Relaxed crystal structures

CoTe2 (Pnnm), relaxed in r2SCAN:
{"group": "Pnnm", "cell": {"a": 5.328, "b": 6.398, "c": 3.938}, "sites": [["Co", "2a", 0, 0, 0], ["Te", "4g", 0.2197, 0.3657, 0]]}
